Relaxed structures: amorphous As27Se40.9Te32.1

A learned potential made each cell by melting and quenching, and set its density. DFT then relaxed only the atoms.

A cell of the glass (As22Se33Te26), relaxed in r2SCAN-D3:
81
Lattice="13.7741 0 0 0 13.7741 0 0 0 13.7741" pbc="T T T"
Se 7.673 1.623 0.059
Se 7.341 9.444 0.05
Se 12.974 10.188 0.346
Se 2.731 10.664 0.251
Te 1.702 3.967 0.421
As 9.798 2.65 0.523
Se 1.171 6.427 0.597
Te 12.857 3.115 0.791
Se 0.563 13.668 0.838
Te 10.48 6.7 1.029
Te 10.879 13.316 1.547
Te 6.677 5.415 1.609
Te 8.147 13.268 1.578
Te 3.372 8.09 2.303
As 7.14 9.086 2.389
Se 4.564 0.444 2.541
Se 9.602 2.995 2.889
As 3.82 2.696 3.114
Se 8.748 10.639 3.055
Se 12.755 5.499 3.272
Te 9.002 6.746 3.333
As 11.242 1.303 3.526
Te 4.791 6.11 3.539
Te 11.828 9.361 3.707
Te 4.213 10.425 3.673
As 1.237 5.26 4.128
Te 0.661 10.44 4.082
Se 1.929 1.655 4.311
As 5.816 0.542 4.625
Se 5.522 2.934 4.797
As 11.101 5.59 4.987
Se 9.709 0.38 5.094
Te 7.623 11.371 5.482
As 0.932 3.329 5.702
Se 1.579 7.023 5.667
As 6.751 8.877 5.706
Te 11.589 7.942 6.01
Se 4.422 9.455 6.009
Te 11.817 12.504 5.955
Te 3.834 13.539 6.239
Te 10.949 2.449 6.773
Te 0.396 10.85 6.752
Se 8.255 4.526 7.148
Se 2.735 3.906 7.184
Te 6.134 5.871 7.623
As 1.309 5.756 7.737
Se 7.336 0.694 7.839
Te 5.879 12.355 7.775
Se 0.499 0.988 7.901
As 11.969 0.355 8.045
Se 7.062 8.216 7.984
Te 9.927 10.202 8.396
Te 11.739 4.36 8.742
Te 2.992 7.28 9.058
As 9.207 4.556 9.403
Se 10.281 7.91 9.497
As 12.708 7.89 9.541
Se 3.431 0.623 9.772
As 1.091 0.101 10.044
Se 5.734 3.275 10.013
As 7.168 1.302 10.2
Se 9.358 2.274 10.229
Se 13.214 10.084 10.436
Te 8.71 11.379 10.53
Se 2.737 5.814 11.115
Se 4.917 9.115 11.184
Se 6.949 6.651 11.333
Se 0.718 2.076 11.393
Se 12.815 6.587 11.578
As 3.76 11.08 11.868
As 6.733 4.28 11.971
Se 10.673 12.173 11.955
As 1.241 7.391 12.148
As 11.553 9.932 12.193
Te 3.749 0.731 12.339
Te 5.71 12.61 12.622
As 12.977 1.064 12.941
As 5.712 7.764 13.068
As 0.771 11.749 13.174
Se 9.23 4.932 13.471
Se 4.97 4.352 13.583

A cell of the glass (As22Se33Te26), relaxed in r2SCAN-D3:
81
Lattice="13.7741 0 0 0 13.7741 0 0 0 13.7741" pbc="T T T"
As 6.373 3.637 0.635
As 5.718 10.707 0.665
Se 9.741 9.561 0.765
Te 12.979 10.792 1.269
Te 13.552 1.023 1.371
Te 9.031 7.186 1.411
Te 0.556 6.615 1.519
Te 3.481 9.343 1.466
Te 11.27 13.293 1.548
Te 10.739 2.5 1.657
Se 4.894 7.164 1.871
Se 2.492 12.376 2.094
Se 6.799 2.015 2.325
Te 2.128 4.228 2.506
Se 5.925 12.222 2.56
Te 8.562 3.751 3.152
As 0.49 11.9 3.328
As 3.403 6.257 3.601
Se 12.353 2.922 3.651
Se 11.144 10.019 3.798
Te 6.777 9.086 3.87
As 9.414 11.664 3.886
As 3.986 12.13 3.97
Te 3.755 2.143 4.14
Se 12.835 6.776 4.162
As 3.569 9.618 4.153
Se 1.151 9.823 4.406
Se 5.196 4.946 4.652
Te 11.064 4.916 4.653
As 10.749 13.178 5.36
Te 6.862 6.839 5.553
Se 7.944 10.68 5.557
Se 8.69 0.478 5.922
Te 1.735 1.84 6.037
As 11.86 9.776 6.124
Se 1.097 13.153 6.221
As 13.723 7.166 6.405
Se 10.2 8.103 6.558
Se 1.195 5.187 6.949
Se 5.445 13.645 7.031
Te 3.44 6.445 7.111
As 9.317 2.446 7.216
As 3.285 9.986 7.248
Se 10.83 11.616 7.234
As 11.588 6.379 7.419
As 5.598 2.14 7.856
Se 5.558 10.193 8.075
Se 12.547 3.3 8.212
As 11.239 1.299 8.413
Te 1.911 11.945 8.357
Se 2.543 8.235 8.718
Se 8.591 5.937 8.879
Se 7.736 2.221 9.015
As 5.296 12.333 9.064
Te 6.147 6.154 9.432
As 0.637 2.962 9.737
Se 4.375 1.631 9.88
Te 9.445 8.248 9.94
Se 7.554 12.336 9.994
Te 11.849 6.997 10.063
Se 0.424 0.607 10.223
Se 10.461 1.23 10.675
Se 3.248 4.923 10.718
Te 10.704 11.054 10.981
As 5.163 3.49 11.223
Te 13.008 9.628 11.486
As 12.557 1.008 11.964
Se 9.226 4.69 11.978
As 6.69 13.448 11.971
Se 4.443 8.088 12.14
Te 13.457 3.506 12.166
Te 6.587 6.681 12.162
As 8.653 10.246 12.523
Te 4.482 12.054 12.562
Se 1.041 6.858 12.715
As 3.298 6.064 12.834
Te 0.681 11.663 12.884
Se 8.293 2.815 13.082
Se 4.523 2.483 13.332
Se 8.154 12.414 13.583
Te 10.846 5.774 13.673

A cell of the glass (As22Se33Te26), relaxed in r2SCAN-D3:
81
Lattice="13.7741 0 0 0 13.7741 0 0 0 13.7741" pbc="T T T"
Se 4.086 11.321 0.066
Se 9.309 5.732 0.284
Te 9.969 13.404 0.317
As 11.818 9.859 0.533
As 6.135 12.627 0.484
Se 5.28 1.133 0.574
Te 5.889 8.39 0.938
Se 0.148 10.974 0.9
As 1.095 4.648 1.12
As 7.647 4.258 1.234
Te 1.419 8.809 1.425
Se 3.068 5.833 1.732
As 11.249 3.574 1.817
Se 9.111 2.446 2.107
Se 12.787 1.783 2.249
Te 2.329 13.628 2.353
Se 10.679 10.353 2.6
Se 6.722 12.064 2.735
Se 11.723 6.894 2.937
Te 5.507 2.243 2.955
As 9.645 8.155 3.04
As 2.79 2.357 3.251
Te 5.885 7.501 3.497
Te 7.805 5.449 3.607
As 10.985 4.853 3.964
Se 0.847 8.817 3.972
As 13.06 12.718 4.069
Se 9.836 13.37 4.119
As 5.194 13.182 4.272
Se 1.62 12.527 4.502
As 12.965 1.471 4.629
As 3.036 8.462 4.909
As 10.564 1.674 5.096
Te 13.186 4.287 5.401
Se 9.719 8.685 5.43
Se 2.673 2.116 5.545
Se 2.885 6.064 5.492
Se 4.272 11.254 5.692
Se 6.905 13.699 5.895
Se 12.489 11.484 6.02
Te 5.316 3.264 6.294
As 10.223 12.325 6.286
Te 12.941 7.067 6.353
Se 7.951 3.133 6.507
Te 6.33 10.063 6.523
Te 8.047 7.242 6.711
Se 2.315 9.058 7.144
Se 10.729 0.697 7.306
As 5.104 0.765 7.256
As 1.661 6.736 7.411
Te 9.231 4.951 7.76
Se 1.783 13.579 8.447
Se 11.899 6.603 8.601
Te 1.674 3.585 8.753
Se 10.748 10.43 9.026
Te 6.387 10.509 9.237
Se 4.324 6.346 9.328
Se 6.234 0.877 9.409
Te 7.927 12.755 9.389
Te 13.492 10.943 9.479
As 6.011 4.673 9.747
Te 2.56 11.41 10.082
As 1.85 1.406 10.165
Te 10.116 8.42 10.346
As 2.779 5.027 10.715
Te 13.662 8.451 10.812
Se 13.364 1.014 11.02
Se 4.541 3.47 11.288
Se 7.084 6.194 11.328
Se 12.845 4.602 11.466
As 9.121 4.937 11.785
Te 2.372 8.954 11.835
Te 10.107 1.322 11.879
Se 7.997 2.813 12.043
Te 3.331 13.168 12.214
Te 8.848 9.72 12.513
As 10.837 11.412 12.633
As 13.228 2.619 12.776
Se 1.861 3.059 13.273
Te 13.342 6.293 13.345
Te 4.843 6.052 13.557

A cell of the glass (As22Se33Te26), relaxed in r2SCAN-D3:
81
Lattice="13.7741 0 0 0 13.7741 0 0 0 13.7741" pbc="T T T"
Se 0.438 0.277 0.145
Te 1.092 4.251 0.1
Se 5.025 5.769 0.192
Te 7.851 10.477 0.338
As 8.724 13.026 0.606
Se 11.854 6.412 0.684
As 10.043 8.159 0.69
As 0.024 7.816 0.776
Te 8.245 2.62 0.871
Se 2.129 10.715 0.916
Se 11.077 12.589 0.869
Se 4.322 2.152 1
Se 11.846 2.545 1.211
As 3.8 4.45 1.79
Se 8.343 6.87 1.771
Se 12.977 9.762 1.925
As 10.743 9.455 2.724
Te 1.11 6.576 2.909
Se 1.291 1.774 3.027
Se 5.544 12.699 3.018
Te 4.535 9.001 3.103
Te 6.524 1.293 3.176
As 12.629 1.455 3.233
As 9.963 5.832 3.238
Se 5.532 4.928 3.386
Se 2.185 8.574 4.011
Te 9.096 0.754 4.26
Se 12.095 3.491 4.397
Te 3.396 12.842 4.445
Se 10.659 7.824 4.451
As 8.718 11.93 4.509
Se 6.13 8.078 4.85
Te 8.33 4.826 5.111
Se 4.725 3.647 5.218
As 1.817 2.029 5.346
Se 1.007 4.337 5.631
Se 0.051 0.544 6.194
Se 10.409 11.601 6.227
Se 6.97 12.021 6.159
Te 3.247 10.865 6.311
As 11.163 2.537 6.42
Te 3.243 5.13 6.653
As 5.911 9.346 6.927
Te 10.184 4.849 7.134
Te 7.007 1.824 7.199
Te 0.513 9.018 7.376
Se 12.515 7.205 7.527
As 13.274 2.347 7.756
Se 7.948 8.193 7.767
As 8.675 11.902 7.885
Te 3.101 0.619 8.416
Se 8.846 0.557 8.388
Se 4.463 7.955 8.42
As 6.401 6.522 8.502
Se 13.481 5.441 8.751
Te 3.731 11.744 8.967
Te 5.232 2.079 9.291
Se 12.162 1.216 9.581
Te 13.668 12.775 9.85
Te 0.798 9.734 10.098
Te 11.093 11.767 10.43
Se 1.244 2.942 10.543
Te 8.178 4.177 10.664
Se 2.827 6.232 10.994
As 6.777 6.427 11.022
Te 12.33 5.86 11.063
Te 12.088 9.204 11.115
Se 8.83 7.661 11.228
Te 8.239 10.167 11.348
Te 8.447 13.661 11.801
As 2.896 4.019 11.932
As 13.193 3.496 11.994
Te 4.643 9.094 12.018
Se 2.997 12.719 12.046
Se 6.049 0.199 12.575
Se 9.509 4.083 12.785
As 0.868 11.919 12.865
As 3.203 7.241 13.142
As 6.05 2.581 13.17
As 11.905 0.693 13.407
As 4.181 11.236 13.6

A cell of the glass (As22Se33Te26), relaxed in r2SCAN-D3:
81
Lattice="13.7741 0 0 0 13.7741 0 0 0 13.7741" pbc="T T T"
Se 6.285 8.83 0.008
As 2.618 8.04 0.196
Se 13.027 13.537 0.305
As 4.849 2.57 0.506
Te 5.021 10.906 0.75
Te 1.696 4.316 1.147
Se 3.55 5.992 1.224
As 10.475 9.218 1.214
Se 4.945 0.266 1.337
Se 8.366 3.076 1.306
Se 8.755 10.796 1.944
Se 9.172 7.376 2.079
As 7.278 8.91 2.235
Te 13.645 1.241 2.259
Te 11.551 4.592 2.526
Te 9.483 1.155 2.699
Te 1.371 11.238 2.818
Se 3.873 8.608 3.406
Te 0.109 5.738 3.71
Se 12.802 8.056 3.776
Se 11.661 12.206 3.817
As 6.258 2.241 3.859
As 0.096 13.169 4.067
Te 6.963 4.757 4.183
Se 4.068 3.122 4.428
Se 2.707 1.197 4.604
Te 10.683 2.897 4.562
As 3.083 10.512 4.69
Te 2.897 6.94 5.115
Se 5.558 12.885 5.122
Te 7.225 11.066 5.259
As 11.133 7.442 5.462
As 12.267 10.998 5.811
Se 10.28 9.652 5.949
As 1.509 9.025 6.003
Te 6.794 1.375 6.305
Te 9.45 0.208 6.451
Te 7.466 4.494 6.899
Te 12.564 4.549 6.877
As 3.054 0.847 6.989
Se 7.93 7.34 7.014
Se 1.899 12.513 7.11
Se 12.568 7.049 7.354
Se 11.894 12.751 7.419
Te 6.693 9.488 7.589
As 4.806 5.275 7.768
Se 1.206 2.047 7.901
As 3.839 11.222 7.863
Se 2.538 9.236 8.169
Se 2.215 5.709 8.439
Te 10.799 3.523 8.713
Se 4.676 3.185 8.925
Se 9.012 0.582 9.018
As 10.29 11.528 9.153
Se 11.172 9.284 9.359
As 2.334 3.563 9.493
As 5.608 6.863 9.61
Te 6.746 13.281 9.597
Te 8.128 6.115 9.91
Se 3.896 11.552 10.232
Te 7.501 10.746 10.257
Te 12.567 2.236 10.379
As 1.46 11.88 10.388
Te 0.784 6.577 10.991
Se 1.624 0.362 11.242
Se 11.382 12.217 11.171
As 3.082 7.759 11.512
Se 4.606 5.908 11.555
As 11.907 9.859 11.588
Se 6.031 2.306 12.226
Te 8.199 5.416 12.629
Te 10.968 5.683 12.602
Se 9.867 8.999 12.642
Se 1.18 10.986 12.61
As 8.394 2.024 12.869
Te 11.864 3.121 12.975
Se 2.748 2.772 13.132
As 6.021 13.051 13.216
As 1.578 13.223 13.497
Se 8.388 13.435 13.586
Te 0.115 7.467 13.673

A cell of the glass (As22Se33Te26), relaxed in r2SCAN-D3:
81
Lattice="13.7741 0 0 0 13.7741 0 0 0 13.7741" pbc="T T T"
Se 10.315 11.317 0.139
As 12.752 11.366 0.428
Te 11.758 7.412 0.626
Se 5.621 5.885 0.749
Se 3.239 8.099 0.704
Se 9.884 2.698 0.806
Te 2.187 10.432 0.783
As 12.197 3.273 0.942
Te 6.948 9.852 1.058
As 4.51 0.115 1.208
As 12.675 0.952 1.769
As 4.26 4.324 2.112
Te 9.588 8.6 2.125
Se 8.37 13.032 2.348
Se 8.807 6.162 2.51
Se 1.083 1.677 2.623
Te 2.378 13.275 2.68
Se 12.164 11.334 2.848
As 6.498 6.587 2.932
Te 12.913 6.782 3.045
Se 2.722 5.838 3.225
As 8.12 1.321 3.54
Te 12.196 4.118 3.458
Se 6.082 4.344 3.72
As 1.127 9.108 3.992
As 8.888 11.474 4.129
Se 3.447 9.865 4.213
Se 0.202 11.395 4.316
Se 6.876 10.141 4.372
Se 10.331 1.128 4.54
Te 2.401 3.824 4.705
Se 6.752 0.573 5.334
As 10.373 6.603 5.841
Te 10.629 9.208 5.83
Se 0.778 7.836 5.907
Te 4.382 8.277 5.944
Te 7.755 6.319 6.092
Te 10.026 3.047 6.181
As 8.322 12.764 6.232
Se 4.154 4.281 6.537
Se 13.429 0.785 6.653
Se 3.317 0.971 6.816
Te 6.54 10.898 6.831
As 1.488 13.427 7.632
Te 12.872 4.575 7.749
Te 11.796 12.773 7.717
As 2.753 3.01 8.001
Te 2.611 8.815 7.989
As 13.321 10.663 8.048
Se 10.715 5.914 8.122
Se 10.031 1.85 8.424
Te 7.239 7.671 8.394
Te 10.835 9.812 8.517
As 7.804 1.741 9.325
As 3.913 11.879 9.268
Se 7.471 13.078 9.284
Te 0.888 5.784 9.422
Se 4.454 3.07 9.735
As 4.624 5.483 9.713
Se 1.275 0.53 9.883
Se 4.344 9.633 9.909
Se 7.005 5.74 10.134
Te 0.324 10.602 10.617
Se 5.509 13.093 10.629
As 2.177 12.407 11.026
Se 8.038 9.918 11.132
Se 12.578 2.887 11.233
As 9.128 1.455 11.433
As 0.936 3.97 11.432
Te 10.996 4.88 11.419
Te 10.432 9.639 11.916
Se 3.695 5.416 11.964
As 2.299 7.355 12.384
As 9.014 3.68 12.533
Te 6.786 8.23 12.624
Se 7.483 0.692 12.98
Se 3.672 1.3 13.063
Te 5.818 2.67 13.167
Te 0.617 5.62 13.498
Se 13.277 13.637 13.509
Te 4.646 11.528 13.743
